Relaxed surfaces of Ti10O13 (C2/m)

Miller indices refer to the conventional cell with roughly a = 9.3 Å, b = 4.1 Å, c = 12.1 Å, beta = 94.3°. A slab's termination, or an adsorbate's site, needn't be the most stable one. Unless it was free, the lattice is the bulk crystal's, which may come from another functional.

A (20-1) slab (39 O and 30 Ti atoms), relaxed in r2SCAN with the first 25 atoms held:
69
Lattice="4.1205 0 0 2.0602 12.578 0 0 0 27.6811" pbc="T T F"
O 4.12 2.325 11.487
Ti 4.12 0.274 11.792
O 2.06 0.385 11.772
O 2.06 10.829 12.203
Ti 4.12 10.94 12.182
O 4.12 8.89 12.487
Ti 2.06 8.8 12.621
O 2.06 6.747 12.804
Ti 4.12 6.874 12.995
O 4.12 4.767 13.06
Ti 2.06 4.693 13.31
O 2.06 2.694 13.423
O 4.12 0.669 13.8
Ti 2.06 0.707 13.856
O 4.12 11.214 14.198
Ti 4.12 9.144 14.54
O 2.06 9.181 14.597
O 4.12 7.156 14.974
Ti 4.12 5.157 15.086
O 2.06 5.083 15.336
Ti 2.06 2.976 15.401
O 4.12 3.103 15.592
Ti 4.12 1.05 15.775
O 2.06 0.961 15.909
O 2.06 11.599 16.194
O 4.12 1.57 7.298
O 4.12 12.072 7.531
Ti 2.06 1.452 7.616
O 2.06 10.143 7.843
Ti 2.06 12.194 7.971
O 4.12 8.117 8.236
Ti 4.12 10.147 8.336
O 2.06 6.21 8.582
Ti 2.06 8.246 8.637
Ti 4.12 6.042 8.87
O 4.12 4.115 8.964
O 2.06 2.032 9.411
Ti 4.12 2.212 9.373
O 4.12 0.014 9.825
Ti 2.06 10.504 10.067
O 4.12 10.558 10.211
O 2.06 8.508 10.55
Ti 2.06 6.508 10.646
O 4.12 6.436 10.862
Ti 4.12 4.336 10.96
O 2.06 4.478 11.181
Ti 2.06 2.432 11.389
Ti 4.12 11.49 16.18
O 4.12 9.464 16.597
Ti 2.06 9.588 16.619
O 2.06 7.558 16.955
Ti 4.12 7.453 17.115
O 4.12 5.402 17.223
Ti 2.06 5.541 17.437
O 2.06 3.43 17.535
Ti 4.12 3.352 17.738
O 4.12 1.348 17.844
O 4.12 11.896 18.204
Ti 2.06 11.876 18.345
O 2.06 9.862 18.518
Ti 2.06 7.752 18.952
O 4.12 7.821 19.023
O 2.06 5.821 19.424
Ti 2.06 3.928 19.512
Ti 4.12 1.613 19.761
O 4.12 3.673 19.781
Ti 4.12 12.411 20.035
O 2.06 1.789 20.098
O 2.06 12.234 20.419
